Relaxed point defects in Bi2SiO5 (Cmc21)

Each is one defect in a periodic cell, named by the atoms that it adds and removes. Nearby atoms may have rearranged, and its site needn't be the most stable one. Unless it was free, the lattice is the bulk crystal's, which may come from another functional.

One O vacancy (Bi24O59Si12), relaxed in r2SCANh:
95
Lattice="0 0 -10.6598 7.6085 8.2083 0 7.6085 -8.2083 0" pbc="T T T"
Bi 10.123 3.915 -10.656
Bi 12.699 1.174 -10.649
Bi 5.017 3.743 -10.439
O 7.582 -5.375 -9.595
O 7.642 0.079 -9.572
O 7.657 5.599 -9.575
O 3.823 -2.817 -9.478
O 3.745 -0.064 -9.489
O 11.433 -0.09 -9.45
O 11.384 2.647 -9.461
O 11.328 -2.82 -9.419
O 6.193 -1.77 -8.411
O 1.349 0.921 -8.446
O 13.812 0.941 -8.433
O 9.038 3.709 -8.424
Si 7.588 -6.46 -8.337
O 8.941 -1.814 -8.341
Si 7.575 -0.965 -8.287
O 6.294 3.7 -8.337
Si 7.662 4.527 -8.308
Bi 5.001 1.587 -8.148
Bi 5.064 -3.935 -7.998
Bi 2.507 -1.186 -7.968
Bi 12.665 -1.215 -7.995
Bi 10.136 1.532 -7.986
Bi 10.001 -3.83 -7.924
O 7.595 -5.592 -6.932
O 7.58 -0.078 -6.902
O 3.806 2.833 -6.852
O 7.672 5.402 -6.913
O 3.827 -2.649 -6.798
O 11.334 -2.632 -6.782
O 3.766 0.104 -6.829
O 11.445 0.082 -6.781
O 11.379 2.821 -6.8
O 6.206 -3.705 -5.753
O 8.959 -3.682 -5.805
O 13.846 -0.945 -5.751
O 8.982 1.802 -5.757
Si 7.587 -4.515 -5.669
O 1.395 -0.926 -5.731
O 6.218 1.817 -5.677
Si 7.592 0.998 -5.639
Si 7.624 6.462 -5.641
Bi 5.106 -1.54 -5.354
Bi 2.542 1.211 -5.351
Bi 5.125 3.88 -5.375
Bi 10.14 -1.508 -5.273
Bi 12.732 1.164 -5.305
Bi 10.119 3.9 -5.33
O 7.629 -5.366 -4.263
O 3.786 -0.088 -4.165
O 7.625 0.112 -4.244
O 3.855 2.656 -4.155
O 7.623 5.58 -4.249
O 3.84 -2.803 -4.138
O 11.393 -2.818 -4.118
O 11.46 -0.087 -4.112
O 11.388 2.654 -4.128
O 6.221 -1.786 -3.111
O 8.981 -1.809 -3.108
O 13.852 0.943 -3.117
O 1.402 0.96 -3.073
O 6.239 3.68 -3.114
O 8.996 3.686 -3.079
Si 7.62 -6.45 -2.999
Si 7.608 -0.985 -3
Si 7.614 4.5 -2.984
Bi 2.554 -1.238 -2.761
Bi 10.148 -3.951 -2.658
Bi 5.087 -3.946 -2.681
Bi 5.11 1.578 -2.657
Bi 12.679 -1.255 -2.631
Bi 10.133 1.539 -2.65
O 7.599 -5.584 -1.593
O 7.63 -0.147 -1.581
O 7.632 5.388 -1.592
O 3.833 -2.67 -1.489
O 11.344 -2.642 -1.468
O 3.746 0.037 -1.493
O 11.431 0.06 -1.453
O 3.806 2.776 -1.467
O 11.391 2.807 -1.467
O 6.22 -3.681 -0.44
O 8.978 -3.688 -0.427
O 13.818 -0.953 -0.411
O 1.345 -0.893 -0.431
O 6.239 1.724 -0.428
O 8.998 1.765 -0.428
Si 7.599 -4.501 -0.333
Si 7.629 0.932 -0.322
Si 7.589 6.446 -0.322
Bi 2.431 1.057 -0.094
Bi 5.089 -1.57 -0.021
Bi 10.128 -1.562 -0.021
